Relaxed point defects in P2O3 (P21/m)

Each is one defect in a periodic cell, named by the atoms that it adds and removes. Nearby atoms may have rearranged, and its site needn't be the most stable one. Unless it was free, the lattice is the bulk crystal's, which may come from another functional.

N in place of one O atom (NO35P24, charge -1), loosely relaxed in r2SCAN+rVV10:
60
Lattice="-6.2167 7.6906 0.2081 2.0221 7.6906 -6.2872 -4.1946 -7.6906 -6.0791" pbc="T T T"
P -3.96 3.353 -11.544
N -2.354 0.555 -11.046
P -1.849 1.825 -10.17
O -4.797 0.65 -10.124
O -4.785 3.167 -10.125
O -3.348 -1.906 -9.549
O -3.304 5.782 -9.54
P -7.915 5.818 -9.176
P -4.611 1.891 -9.078
P -4.774 9.625 -9.12
O -2.983 1.911 -8.897
P -4.461 -1.911 -8.349
O -1.501 4.519 -8.295
P -4.432 5.771 -8.345
O -1.518 7.035 -8.29
O -7.758 4.527 -8.127
O -7.757 7.044 -8.085
O -3.904 -3.182 -7.462
O -3.925 12.21 -7.453
O -3.909 -0.662 -7.428
O -3.884 4.507 -7.442
O -3.883 7.024 -7.437
P -2.361 -0.455 -6.892
P -2.339 4.3 -6.904
P -2.323 7.256 -6.866
P -8.634 -0.42 -6.671
P -8.568 4.296 -6.725
O -2.123 -1.933 -6.219
O -2.11 5.765 -6.207
O -0.039 9.606 -6.16
O -8.402 -1.887 -5.974
O -6.28 1.922 -5.966
O -6.264 9.614 -5.95
P 0.169 3.399 -5.477
P 0.297 8.1 -5.47
P -6.057 0.458 -5.271
P -6.043 3.391 -5.287
P -6.034 8.146 -5.26
O -4.445 -4.497 -4.729
O -4.515 0.656 -4.7
O -4.506 3.176 -4.709
O -4.498 8.362 -4.693
O -4.509 10.88 -4.7
O -0.66 0.665 -4.072
O -0.671 3.188 -4.079
O -6.9 0.664 -3.877
O -6.888 3.198 -3.892
P -3.979 1.918 -3.784
P -3.951 9.627 -3.783
O -5.33 5.758 -3.267
P -3.682 -1.918 -3.06
P -0.532 1.931 -3.017
P -3.681 5.779 -3.041
O -5.134 1.931 -2.624
O -5.104 9.626 -2.606
P -6.482 5.767 -2.089
O -3.557 4.525 -1.974
O -3.578 7.038 -1.999
O -5.958 7.045 -1.204
P -4.401 4.327 -0.574

N in place of one O atom (NO35P24, charge +1), loosely relaxed in r2SCAN+rVV10:
60
Lattice="-6.2167 7.6906 0.2081 2.0221 7.6906 -6.2872 -4.1946 -7.6906 -6.0791" pbc="T T T"
P -4.224 3.548 -11.568
N -2.97 0.465 -11.347
P -2.201 1.648 -10.456
O -5.314 0.812 -10.222
O -4.975 3.331 -10.119
O -3.489 -1.982 -9.553
P -8.054 5.72 -9.211
O -2.962 6.108 -9.155
O -3.24 1.811 -9.102
P -4.837 2.058 -9.079
P -4.572 -1.937 -8.323
O -1.312 4.441 -8.244
O -7.868 7.003 -8.195
O -7.874 4.49 -8.118
O -0.828 6.942 -8.117
P -3.95 6.216 -7.863
O -3.993 -0.646 -7.481
O -4.004 -3.171 -7.4
O -3.522 4.855 -7.077
P -2.43 -0.431 -6.979
O -2.984 7.347 -6.916
P -8.782 -0.426 -6.783
P -2.016 4.222 -6.784
P -8.657 4.318 -6.682
P -1.477 7.024 -6.709
O -2.188 -1.882 -6.246
O -0.578 9.781 -6.236
O -8.56 -1.866 -6.041
O -6.289 1.847 -6.019
O -1.394 5.643 -6.016
O -6.099 9.444 -5.965
P 0.243 3.224 -5.496
P -0.289 8.444 -5.474
P -6.029 3.326 -5.366
P -6.058 0.385 -5.316
P -5.866 8.006 -5.211
O -4.739 -4.602 -4.925
O -4.498 0.589 -4.792
O -4.474 3.108 -4.826
O -4.486 10.818 -4.616
O -4.391 8.311 -4.536
O -0.694 3.047 -4.162
O -0.617 0.53 -4.107
O -6.854 0.621 -3.896
P -3.933 1.858 -3.911
O -6.837 3.148 -3.94
P -3.971 9.605 -3.609
O -5.256 5.681 -3.399
P -0.613 1.816 -3.062
P -3.624 5.755 -3.063
P -3.371 -1.965 -2.977
P -6.697 1.901 -2.874
O -5.044 1.878 -2.701
O -5.206 9.587 -2.532
P -6.469 5.67 -2.31
O -3.553 4.523 -1.972
O -3.629 7.039 -2.033
O -6.064 6.965 -1.397
O -5.981 4.457 -1.314
P -4.482 4.34 -0.624

N in place of one O atom (NO35P24, atomic moments summing to 0.6 μB), loosely relaxed in r2SCAN+rVV10:
60
Lattice="-6.2167 7.6906 0.2081 2.0221 7.6906 -6.2872 -4.1946 -7.6906 -6.0791" pbc="T T T"
P -4.081 3.493 -11.53
N -2.656 0.533 -11.186
P -2.012 1.757 -10.282
O -5.062 0.745 -10.18
O -4.876 3.272 -10.104
O -3.433 -1.935 -9.535
O -3.173 5.847 -9.413
P -7.995 5.773 -9.199
P -4.732 1.983 -9.079
P -4.694 9.619 -9.105
O -3.113 1.867 -8.989
P -4.52 -1.93 -8.308
O -1.401 4.472 -8.271
P -4.257 5.887 -8.179
O -1.256 6.995 -8.23
O -7.814 4.512 -8.135
O -7.823 7.028 -8.144
O -3.945 -3.186 -7.416
O -3.943 -0.659 -7.432
O -3.732 4.586 -7.322
O -3.569 7.101 -7.27
P -2.383 -0.443 -6.924
P -2.188 4.253 -6.85
P -1.995 7.167 -6.807
P -8.723 -0.411 -6.726
P -8.596 4.303 -6.707
O -2.131 -1.912 -6.238
O -0.294 9.738 -6.183
O -1.833 5.717 -6.134
O -8.496 -1.873 -6.02
O -6.269 1.872 -5.961
O -6.182 9.582 -5.957
P 0.208 3.358 -5.463
P -0.007 8.323 -5.466
P -6.034 0.415 -5.25
P -6.023 3.354 -5.309
P -5.942 8.122 -5.258
O -4.582 -4.531 -4.785
O -4.483 0.625 -4.706
O -4.477 3.15 -4.75
O -4.423 8.362 -4.646
O -4.487 10.88 -4.645
O -0.62 0.616 -4.098
O -0.672 3.142 -4.091
O -6.847 3.17 -3.896
O -6.851 0.645 -3.842
P -3.936 1.903 -3.824
P -3.944 9.63 -3.71
O -5.308 5.736 -3.335
P -3.668 5.785 -3.062
P -3.548 -1.954 -3.03
P -0.548 1.88 -3.036
O -5.063 1.927 -2.629
O -5.128 9.608 -2.57
P -6.5 5.732 -2.205
O -3.57 4.542 -1.98
O -3.622 7.052 -2.016
O -6.032 7.012 -1.295
O -5.973 4.501 -1.247
P -4.453 4.331 -0.606

F in place of one O atom (FO35P24, charge +1), loosely relaxed in r2SCAN+rVV10:
60
Lattice="-6.2167 7.6906 0.2081 2.0221 7.6906 -6.2872 -4.1946 -7.6906 -6.0791" pbc="T T T"
P -4.215 3.39 -11.464
O -2.759 0.652 -10.78
O -2.743 3.162 -10.776
O -5.217 0.668 -10.105
P -1.991 1.903 -10.065
O -5.196 3.186 -10.106
O -3.302 -1.943 -9.47
O -3.365 5.734 -9.546
P -5.766 1.932 -9.276
P -7.863 5.776 -9.129
P -4.655 9.637 -9.101
F -2.845 1.895 -8.695
O -1.54 4.491 -8.325
P -4.48 5.732 -8.34
O -1.559 7.009 -8.347
P -4.399 -1.97 -8.243
O -7.678 4.48 -8.109
O -7.709 7.017 -8.058
O -3.923 7.008 -7.455
O -3.806 -3.244 -7.378
O -3.897 4.475 -7.443
O -3.831 -0.715 -7.34
P -2.349 4.294 -6.907
P -2.37 7.227 -6.94
P -2.28 -0.507 -6.831
P -8.536 -0.405 -6.739
P -8.456 4.248 -6.668
O -1.993 -1.981 -6.183
O -2.122 5.769 -6.236
O -0.23 9.613 -6.07
O -8.345 -1.871 -6.041
O -6.144 1.906 -5.951
O -6.21 9.64 -5.991
P 0.201 3.426 -5.528
P -0.045 8.141 -5.384
P -5.921 3.381 -5.27
P -5.982 8.159 -5.343
P -5.958 0.441 -5.241
O -4.355 8.385 -4.834
O -4.384 10.916 -4.813
O -4.421 0.634 -4.655
O -4.389 3.162 -4.68
O -0.489 0.675 -4.096
O -0.519 3.189 -4.077
P -3.914 9.648 -3.987
O -6.814 0.679 -3.857
O -6.779 3.197 -3.88
P -3.873 1.9 -3.756
O -5.228 5.81 -3.334
P -3.733 -1.952 -3.108
P -3.587 5.78 -3.089
P -0.358 1.925 -3.04
O -4.863 9.631 -2.715
O -5.032 1.927 -2.586
P -6.412 5.833 -2.187
O -3.505 4.53 -2.019
O -3.466 7.065 -2.046
O -5.871 7.099 -1.269
O -5.908 4.575 -1.245
P -4.386 4.352 -0.649

F in place of one O atom (FO35P24, charge -1), loosely relaxed in r2SCAN+rVV10:
60
Lattice="-6.2167 7.6906 0.2081 2.0221 7.6906 -6.2872 -4.1946 -7.6906 -6.0791" pbc="T T T"
P -4.008 3.498 -11.482
O -2.507 0.675 -11.203
O -2.49 3.21 -10.903
O -4.832 0.594 -10.409
O -4.81 3.138 -10.097
P -2.195 1.819 -10.036
O -3.263 -1.939 -9.527
O -3.383 5.674 -9.459
P -4.438 1.741 -9.269
P -1.724 5.696 -9.309
P -4.764 9.551 -9.16
P -7.829 5.747 -9.113
P -4.413 -1.932 -8.357
O -1.563 7.055 -8.423
O -1.536 4.516 -8.197
P -4.466 5.783 -8.218
O -7.722 4.485 -8.057
O -7.72 7.013 -8.061
O -3.922 7.134 -7.49
O -3.88 -3.19 -7.433
O -3.862 -0.677 -7.443
F -2.672 2.591 -7.377
O -3.924 4.599 -7.246
P -2.324 -0.471 -6.857
P -2.324 7.34 -6.949
P -8.592 -0.429 -6.792
P -2.364 4.182 -6.795
P -8.557 4.279 -6.657
O -0.04 9.806 -6.251
O -2.101 -1.945 -6.179
O -2.088 6.015 -6.185
O -8.398 -1.872 -6.044
O -6.278 1.924 -6.029
O -6.237 9.704 -5.955
P 0.159 8.244 -5.768
P -6.069 0.442 -5.361
P 0.181 3.478 -5.443
P -6.058 3.378 -5.303
P -6.007 8.217 -5.322
O -4.538 0.629 -4.778
O -4.53 3.146 -4.727
O -4.475 8.393 -4.736
O -4.474 10.91 -4.66
O -0.626 0.689 -4.119
O -6.917 0.632 -3.967
O -0.629 3.205 -4.027
O -6.909 3.14 -3.912
P -3.986 1.867 -3.841
P -3.917 9.632 -3.799
O -5.315 5.707 -3.331
P -3.668 5.698 -3.112
P -0.499 1.913 -3.02
O -5.143 1.868 -2.677
O -5.069 9.593 -2.612
P -6.478 5.753 -2.166
O -3.545 6.994 -2.094
O -3.562 4.479 -1.999
O -5.928 7.039 -1.296
O -5.951 4.52 -1.207
P -4.422 4.325 -0.605

F in place of one O atom (FO35P24, atomic moments summing to 0.5 μB), loosely relaxed in r2SCAN+rVV10:
60
Lattice="-6.2167 7.6906 0.2081 2.0221 7.6906 -6.2872 -4.1946 -7.6906 -6.0791" pbc="T T T"
P -4.086 3.379 -11.412
O -2.515 0.648 -10.922
O -2.517 3.174 -10.909
P -1.675 1.91 -10.339
O -4.906 0.626 -10.034
O -4.907 3.177 -10.018
O -3.309 5.792 -9.559
O -3.317 -1.981 -9.533
P -7.884 5.707 -9.145
P -4.694 9.637 -9.105
P -5.124 1.894 -8.984
F -2.226 1.903 -8.831
P -4.471 5.77 -8.395
P -4.448 -1.986 -8.34
O -1.516 4.567 -8.287
O -1.566 7.078 -8.278
O -7.742 4.431 -8.104
O -7.73 6.947 -8.079
O -3.909 4.516 -7.488
O -3.954 7.035 -7.474
O -3.891 -3.256 -7.447
O -3.889 -0.735 -7.429
P -2.342 -0.528 -6.885
P -2.374 4.322 -6.905
P -2.423 7.263 -6.885
P -8.556 -0.408 -6.709
P -8.561 4.223 -6.693
O -2.109 -2.005 -6.207
O -2.186 5.792 -6.205
O -8.36 -1.87 -6
O -6.399 9.612 -6.001
O -0.115 9.609 -6.037
O -6.182 1.932 -5.935
P 0.059 3.396 -5.536
P 0.11 8.139 -5.352
P -5.962 0.459 -5.251
P -5.963 3.41 -5.262
P -6.133 8.141 -5.331
O -4.567 8.358 -4.844
O -4.588 10.889 -4.843
O -4.432 0.677 -4.659
O -4.433 3.2 -4.667
O -0.682 0.651 -4.098
O -0.701 3.179 -4.094
P -3.984 9.628 -3.98
O -6.813 0.676 -3.863
O -6.816 3.21 -3.873
P -3.907 1.941 -3.74
O -5.302 5.799 -3.274
P -3.684 -1.872 -3.055
P -0.498 1.915 -3.052
P -3.657 5.77 -3.059
O -5.057 9.614 -2.733
O -5.076 1.948 -2.579
P -6.459 5.831 -2.104
O -3.558 4.522 -1.983
O -3.514 7.046 -2.019
O -5.947 4.574 -1.174
O -5.9 7.096 -1.205
P -4.416 4.343 -0.59

Cl in place of one O atom (ClO35P24, charge +1), loosely relaxed in r2SCAN+rVV10:
60
Lattice="-6.2167 7.6906 0.2081 2.0221 7.6906 -6.2872 -4.1946 -7.6906 -6.0791" pbc="T T T"
P -4.227 3.456 -11.451
O -2.76 0.699 -10.798
O -2.758 3.223 -10.727
O -5.229 0.697 -10.193
P -1.989 1.942 -10.083
O -5.238 3.225 -10.133
O -3.3 -1.992 -9.459
O -3.343 5.807 -9.503
P -5.75 1.94 -9.306
P -7.86 5.726 -9.112
O -1.52 7.133 -8.368
P -4.458 5.878 -8.299
P -4.399 -2.101 -8.236
Cl -2.966 1.89 -8.233
O -7.663 4.373 -8.166
O -1.52 4.632 -8.217
O -7.717 6.888 -7.968
O -3.888 7.198 -7.482
O -3.794 -3.421 -7.445
O -3.894 4.687 -7.321
O -3.853 -0.914 -7.247
P -2.335 7.421 -6.98
P -8.527 -0.422 -6.758
P -2.342 4.503 -6.794
P -2.298 -0.702 -6.738
P -8.442 4.065 -6.741
O -2.002 -2.205 -6.17
O -2.099 6.004 -6.196
O -8.35 -1.884 -6.051
O -0.181 9.702 -6.109
O -6.136 1.843 -5.996
O -6.236 9.615 -6.008
P 0.18 3.404 -5.543
P -0.039 8.215 -5.453
P -5.93 3.336 -5.353
P -5.993 8.127 -5.371
P -5.954 0.399 -5.245
O -4.364 8.365 -4.872
O -4.399 3.149 -4.752
O -4.401 10.89 -4.848
O -4.42 0.621 -4.662
O -0.479 0.636 -4.113
O -0.515 3.152 -4.081
O -6.791 3.191 -3.959
P -3.91 9.627 -4.032
O -6.816 0.679 -3.871
P -3.882 1.913 -3.796
O -5.231 5.787 -3.34
P -3.711 -1.879 -3.064
P -0.345 1.883 -3.055
P -3.589 5.752 -3.103
P -6.68 1.971 -2.859
O -4.844 9.589 -2.751
O -5.038 1.969 -2.625
P -6.417 5.816 -2.195
O -3.462 7.041 -2.067
O -3.512 4.508 -2.026
O -5.863 7.083 -1.286
O -5.913 4.56 -1.249
P -4.39 4.339 -0.655

Cl in place of one O atom (ClO35P24, charge -1), loosely relaxed in r2SCAN+rVV10:
60
Lattice="-6.2167 7.6906 0.2081 2.0221 7.6906 -6.2872 -4.1946 -7.6906 -6.0791" pbc="T T T"
P -3.756 3.423 -11.514
O -2.321 0.633 -10.96
O -4.543 3.272 -10.064
O -4.641 0.749 -9.99
P -5.989 9.586 -9.736
O -3.244 -1.884 -9.539
O -3.303 5.85 -9.439
P -7.812 5.842 -9.124
P -4.792 2.051 -9.021
P -4.394 -2.006 -8.363
P -4.449 5.994 -8.271
O -1.49 7.209 -8.308
O -7.652 4.491 -8.181
Cl -2.907 2.017 -8.102
O -1.539 4.732 -8.063
O -7.724 6.991 -7.964
O -3.805 -3.315 -7.559
O -3.904 7.335 -7.508
O -3.891 -0.823 -7.349
O -3.93 4.836 -7.235
P -2.37 7.623 -6.979
P -2.358 -0.601 -6.764
P -8.467 4.171 -6.793
P -8.597 -0.768 -6.582
P -2.388 4.682 -6.649
O -2.088 -2.11 -6.189
O -8.382 -2.283 -6.073
O -2.158 6.205 -6.128
O 0.12 9.637 -6.084
O -6.384 1.759 -5.953
O -6.282 9.641 -5.994
P 0.205 3.415 -5.507
P -3.373 -5.864 -5.376
P 0.309 8.175 -5.359
P -6.142 3.273 -5.346
P -6.045 8.161 -5.322
P -6.101 0.336 -5.17
O -4.226 -4.521 -4.768
O -4.488 8.348 -4.793
O -4.457 10.866 -4.776
O -4.703 3.154 -4.68
O -4.661 0.604 -4.533
O -0.616 0.67 -4.107
O -0.584 3.198 -4.085
O -7.131 3.161 -4.008
O -7.094 0.603 -3.854
P -3.913 9.593 -3.887
P -3.966 1.939 -3.667
O -5.348 5.77 -3.3
P -3.702 5.758 -3.1
P -3.676 -1.821 -2.952
P -0.465 1.921 -3.049
O -5.019 9.588 -2.682
O -4.76 2.005 -2.38
O -3.533 4.428 -2.174
P -6.49 5.637 -2.122
O -3.581 6.923 -1.932
O -5.953 4.298 -1.357
O -5.95 6.813 -1.1
P -4.417 3.967 -0.856

Cl in place of one O atom (ClO35P24, atomic moments summing to 0.5 μB), loosely relaxed in r2SCAN+rVV10:
60
Lattice="-6.2167 7.6906 0.2081 2.0221 7.6906 -6.2872 -4.1946 -7.6906 -6.0791" pbc="T T T"
P -4.01 3.474 -11.466
O -2.494 0.665 -11.077
O -4.824 0.71 -10.092
O -4.806 3.24 -10.038
O -3.334 -1.978 -9.504
O -3.314 5.841 -9.492
P -5.003 1.956 -9.054
P -7.899 5.767 -9.132
P -4.725 9.659 -9.127
P -4.449 -2.105 -8.301
P -4.472 5.909 -8.324
O -1.548 7.177 -8.285
Cl -3.054 1.931 -8.165
O -7.695 4.426 -8.182
O -1.545 4.671 -8.141
O -7.786 6.923 -7.978
O -3.829 -3.411 -7.5
O -3.937 7.223 -7.485
O -3.934 -0.911 -7.305
O -3.941 4.719 -7.332
P -2.403 7.461 -6.908
P -2.385 -0.672 -6.76
P -8.481 4.097 -6.779
P -8.539 -0.477 -6.719
P -2.402 4.532 -6.742
O -2.091 -2.18 -6.187
O -2.19 6.038 -6.132
O -0.082 9.71 -6.092
O -8.37 -1.934 -6
O -6.193 1.854 -5.969
O -6.392 9.6 -5.96
P 0.094 3.377 -5.476
P 0.141 8.212 -5.461
P -5.985 3.35 -5.333
P -6.108 8.118 -5.312
P -5.987 0.407 -5.23
P -3.475 -5.745 -4.777
O -4.54 8.332 -4.826
O -4.551 10.853 -4.793
O -4.485 -4.44 -4.699
O -4.46 3.159 -4.726
O -4.46 0.639 -4.642
O -0.646 0.613 -4.071
O -0.657 3.135 -4.034
O -6.848 0.67 -3.853
O -6.845 3.197 -3.938
P -3.953 9.584 -3.941
P -3.931 1.929 -3.764
O -5.291 5.741 -3.286
P -3.648 5.694 -3.058
P -3.691 -1.836 -2.983
P -0.466 1.859 -3.005
O -5.022 9.555 -2.694
O -5.106 1.975 -2.609
P -6.451 5.788 -2.12
O -3.565 4.45 -1.98
O -3.492 6.973 -2.023
O -5.958 4.527 -1.181
O -5.884 7.049 -1.221
P -4.431 4.284 -0.592

Mn in place of one P atom (MnO36P23, charge +4), loosely relaxed in r2SCAN+rVV10:
60
Lattice="-6.2167 7.6906 0.2081 2.0221 7.6906 -6.2872 -4.1946 -7.6906 -6.0791" pbc="T T T"
O -4.074 2.615 -11.868
P -4.15 1.077 -11.345
O -2.697 0.624 -11.081
P -3.307 3.828 -11.033
O -6.555 8.16 -10.754
O -1.89 3.172 -10.669
Mn -1.583 1.567 -9.899
O -4.797 1.223 -9.846
O -3.417 -1.881 -9.669
O -4.086 3.617 -9.571
P -7.982 5.871 -9.465
P -5.707 10.102 -9.268
O -4.482 9.038 -9.168
O -2.829 5.878 -8.832
P -4.253 2.256 -8.694
O -2.685 1.832 -8.542
P -4.423 -1.933 -8.387
O -7.691 4.625 -8.417
O -7.773 7.166 -8.418
O -0.571 5.24 -7.855
O -1.397 7.66 -7.742
P -3.826 5.535 -7.563
O -3.754 -3.186 -7.545
O -3.852 -0.661 -7.512
P -2.289 -0.386 -7.108
P -8.384 4.388 -6.955
O -2.695 4.42 -6.744
O -3.515 6.821 -6.648
O -1.901 -1.852 -6.486
P -1.264 4.951 -6.512
O -7.212 1.635 -6.292
O -0.405 2.064 -6.26
P -2.088 7.65 -6.255
P -6.397 3.008 -5.643
O -1.288 6.22 -5.641
P -7.528 0.346 -5.494
P -0.193 3.341 -5.416
P -6.098 8.226 -5.397
O -4.579 8.723 -5.007
O -4.894 11.237 -4.99
O -6.187 -0.183 -4.895
O -5.181 2.138 -4.884
O -7.317 3.261 -4.287
O -0.591 0.684 -4.13
P -4.026 9.955 -4.104
O -0.911 3.196 -4.05
P -5.279 0.867 -3.909
O -4.913 5.647 -3.571
P -3.303 5.342 -3.315
P -0.457 1.87 -3
O -5.055 9.829 -2.835
P -3.358 -1.175 -2.612
P -6.15 5.664 -2.511
O -3.4 4.03 -2.339
O -3.119 6.567 -2.104
O -5.811 4.305 -1.65
O -5.49 6.802 -1.337
P -4.378 3.751 -1.059
P -4.035 6.544 -0.86
O -3.953 5.16 -0.161

Mn in place of one P atom (MnO36P23, charge +2), loosely relaxed in r2SCAN+rVV10:
60
Lattice="-6.2167 7.6906 0.2081 2.0221 7.6906 -6.2872 -4.1946 -7.6906 -6.0791" pbc="T T T"
P -3.528 0.578 -11.462
P -4.018 3.443 -11.535
O -2.156 1.015 -10.794
O -4.56 0.689 -10.147
O -4.803 3.2 -10.141
Mn -1.857 2.51 -9.757
O -3.145 -1.806 -9.748
P -5.892 9.567 -9.535
O -3.399 5.757 -9.373
P -7.731 5.894 -9.26
P -4.703 1.904 -9.1
P -4.337 -1.912 -8.617
O -3.128 2.105 -8.63
O -1.563 4.232 -8.546
O -4.705 9.674 -8.498
O -7.622 4.545 -8.317
O -1.337 6.798 -8.333
O -7.666 7.069 -8.095
P -4.366 5.809 -8.033
O -3.829 -3.239 -7.78
O -3.864 -0.727 -7.572
O -3.783 4.467 -7.264
O -3.572 6.978 -7.195
P -2.215 4.101 -6.958
P -8.52 4.215 -6.989
P -2.352 -0.559 -6.923
P -8.232 -0.368 -6.837
P -1.973 7.028 -6.825
O -2.125 -2.079 -6.358
O -1.73 5.493 -6.297
O -7.951 -1.828 -6.111
O -6.159 9.334 -6.086
O 0.237 9.699 -6.145
O -6.138 1.867 -5.768
P 0.261 3.156 -5.727
P -5.88 7.934 -5.259
P -6.28 3.359 -5.136
P -6.156 0.423 -5.007
O -4.409 10.77 -4.972
O -4.506 -4.078 -4.703
O -4.341 8.263 -4.742
O -0.555 3.082 -4.315
O -7.702 3.122 -4.223
O -7.56 0.582 -4.073
O -0.494 0.57 -4.088
P -3.831 9.603 -3.952
O -5.234 3.214 -3.871
O -5.101 0.75 -3.766
O -5.093 5.841 -3.289
P -3.79 -1.966 -3.172
P -3.441 5.822 -3.213
P -0.386 1.918 -3.148
P -5.11 2.027 -2.764
O -4.952 9.666 -2.758
O -3.252 7.093 -2.169
O -3.226 4.576 -2.127
P -6.179 5.809 -2.065
O -5.549 4.552 -1.172
O -5.603 7.083 -1.193
P -3.989 4.415 -0.707

Ge in place of one P atom (GeO36P23, charge -1), loosely relaxed in r2SCAN+rVV10:
60
Lattice="-6.2167 7.6906 0.2081 2.0221 7.6906 -6.2872 -4.1946 -7.6906 -6.0791" pbc="T T T"
P -3.962 3.415 -11.518
O -2.438 0.525 -11.062
O -4.784 0.657 -10.115
O -4.793 3.191 -10.106
Ge -1.636 1.933 -10.011
O -3.339 -1.938 -9.564
O -3.341 5.805 -9.541
P -7.909 5.765 -9.17
P -4.695 9.623 -9.098
P -4.638 1.921 -9.041
O -3.077 1.922 -8.739
P -4.483 -1.932 -8.388
O -1.557 4.51 -8.319
P -4.462 5.8 -8.343
O -1.527 7.033 -8.302
O -7.774 4.511 -8.101
O -7.789 7.024 -8.107
O -3.928 -3.194 -7.485
O -3.941 -0.683 -7.467
O -3.924 4.534 -7.441
O -3.9 7.05 -7.435
P -2.404 -0.446 -6.916
P -2.38 4.303 -6.912
P -2.333 7.248 -6.881
P -8.609 -0.454 -6.687
P -8.613 4.291 -6.697
O -2.171 -1.923 -6.228
O -2.124 5.764 -6.212
O 0.002 9.623 -6.123
O -8.376 -1.915 -5.99
O -6.277 9.605 -5.966
O -6.274 1.929 -5.945
P 0.164 3.387 -5.486
P 0.245 8.137 -5.45
P -6.038 0.458 -5.268
P -6.023 3.398 -5.27
P -6.044 8.139 -5.274
O -4.473 -4.349 -4.763
O -4.486 0.659 -4.728
O -4.474 3.18 -4.727
O -4.506 8.348 -4.711
O -4.514 10.87 -4.713
O -0.665 0.653 -4.083
O -0.672 3.175 -4.085
O -6.849 0.662 -3.855
O -6.837 3.205 -3.857
P -3.938 1.917 -3.815
P -3.954 9.611 -3.802
O -5.313 5.75 -3.276
P -3.72 -1.913 -3.077
P -3.667 5.761 -3.052
P -0.536 1.915 -3.023
O -5.058 1.925 -2.623
O -5.107 9.61 -2.622
P -6.466 5.748 -2.096
O -3.536 4.506 -1.993
O -3.556 7.024 -2.004
O -5.922 4.502 -1.181
O -5.938 7.024 -1.205
P -4.37 4.291 -0.585

Ge in place of one P atom (GeO36P23, atomic moments summing to 0.6 μB), loosely relaxed in r2SCAN+rVV10:
60
Lattice="-6.2167 7.6906 0.2081 2.0221 7.6906 -6.2872 -4.1946 -7.6906 -6.0791" pbc="T T T"
P -4.027 3.534 -11.496
O -2.747 0.46 -11.199
O -5.038 0.744 -10.164
Ge -1.747 1.838 -10.105
O -4.853 3.283 -10.088
O -3.429 -1.957 -9.567
O -3.208 5.873 -9.427
P -7.996 5.75 -9.194
P -4.605 9.618 -9.071
P -4.733 2.021 -9.023
O -3.18 1.876 -8.825
P -4.544 -1.953 -8.361
O -1.461 4.47 -8.291
P -4.297 5.922 -8.199
O -7.858 7.021 -8.152
O -1.276 6.991 -8.245
O -7.828 4.504 -8.126
O -3.971 -3.206 -7.463
O -3.996 -0.686 -7.466
O -3.788 4.623 -7.33
O -3.593 7.133 -7.292
P -2.446 -0.451 -6.942
P -2.249 4.269 -6.862
P -2.019 7.177 -6.827
P -8.694 -0.443 -6.717
P -8.641 4.293 -6.706
O -2.196 -1.919 -6.245
O -0.218 9.729 -6.159
O -1.869 5.728 -6.149
O -8.458 -1.898 -6.013
O -6.22 9.566 -5.975
O -6.273 1.879 -5.933
P 0.18 3.346 -5.489
P -0.039 8.329 -5.447
P -6.013 3.361 -5.289
P -5.972 8.102 -5.28
P -6.017 0.417 -5.241
O -4.554 -4.4 -4.798
O -4.452 3.156 -4.77
O -4.455 0.635 -4.733
O -4.45 8.348 -4.678
O -4.511 10.866 -4.682
O -0.633 0.606 -4.11
O -0.686 3.13 -4.109
P -3.88 1.91 -3.864
O -6.795 3.174 -3.852
O -6.79 0.647 -3.807
P -3.957 9.62 -3.748
O -5.301 5.739 -3.325
P -3.586 -1.949 -3.051
P -3.661 5.779 -3.058
P -0.559 1.871 -3.047
O -4.975 1.926 -2.637
O -5.136 9.596 -2.601
P -6.48 5.722 -2.182
O -3.544 4.526 -1.996
O -3.602 7.049 -2.008
O -6.013 7.002 -1.264
O -5.949 4.483 -1.243
P -4.419 4.31 -0.614

Ge in place of one P atom (GeO36P23, charge +1), loosely relaxed in r2SCAN+rVV10:
60
Lattice="-6.2167 7.6906 0.2081 2.0221 7.6906 -6.2872 -4.1946 -7.6906 -6.0791" pbc="T T T"
P -4.598 3.143 -11.609
O -2.662 0.789 -11.39
Ge -1.895 2.248 -10.418
O -4.895 0.559 -10.202
O -5.319 3.085 -10.249
O -3.24 -1.87 -9.723
O -3.468 5.819 -9.556
P -7.821 5.772 -9.223
P -4.785 1.781 -9.088
O -3.255 2.105 -9.072
P -4.424 -1.817 -8.592
O -1.686 4.446 -8.43
P -4.586 5.748 -8.356
O -1.643 6.953 -8.249
O -7.714 7.061 -8.198
O -7.78 4.528 -8.143
O -3.976 -3.077 -7.651
O -3.903 -0.562 -7.663
O -4.053 4.423 -7.538
O -4.014 6.941 -7.379
P -2.376 -0.383 -7.035
P -2.502 4.135 -7.031
O -3.111 11.953 -6.964
P -8.699 4.374 -6.783
P -2.462 7.07 -6.818
P -8.318 -0.333 -6.556
O -2.237 -1.849 -6.317
O -0.575 9.511 -6.301
O -2.243 5.551 -6.238
O -6.168 2.221 -5.917
O -6.22 9.427 -5.877
O -7.714 -1.762 -5.81
P 0.06 8.02 -5.568
P 0.242 3.227 -5.46
P -5.971 0.711 -5.34
O -5.196 -4.095 -5.226
P -5.884 3.63 -5.119
P -6.069 7.983 -5.12
O -4.43 0.792 -4.786
O -4.339 3.311 -4.6
O -4.462 10.694 -4.622
O -4.539 8.168 -4.508
O -0.643 3.109 -4.078
O -0.713 0.582 -3.953
O -6.796 0.815 -3.919
P -3.832 1.967 -3.792
O -6.709 3.325 -3.725
P -3.98 9.468 -3.645
P -3.846 -1.908 -3.099
P -0.583 1.894 -2.958
P -3.44 5.879 -2.978
O -5.059 5.529 -2.897
P -6.603 1.983 -2.774
O -4.96 1.922 -2.595
O -5.159 9.538 -2.491
O -3.387 7.138 -1.924
O -2.955 4.64 -1.847
P -6.067 5.42 -1.62
O -5.625 6.755 -0.81
P -3.622 4.554 -0.445
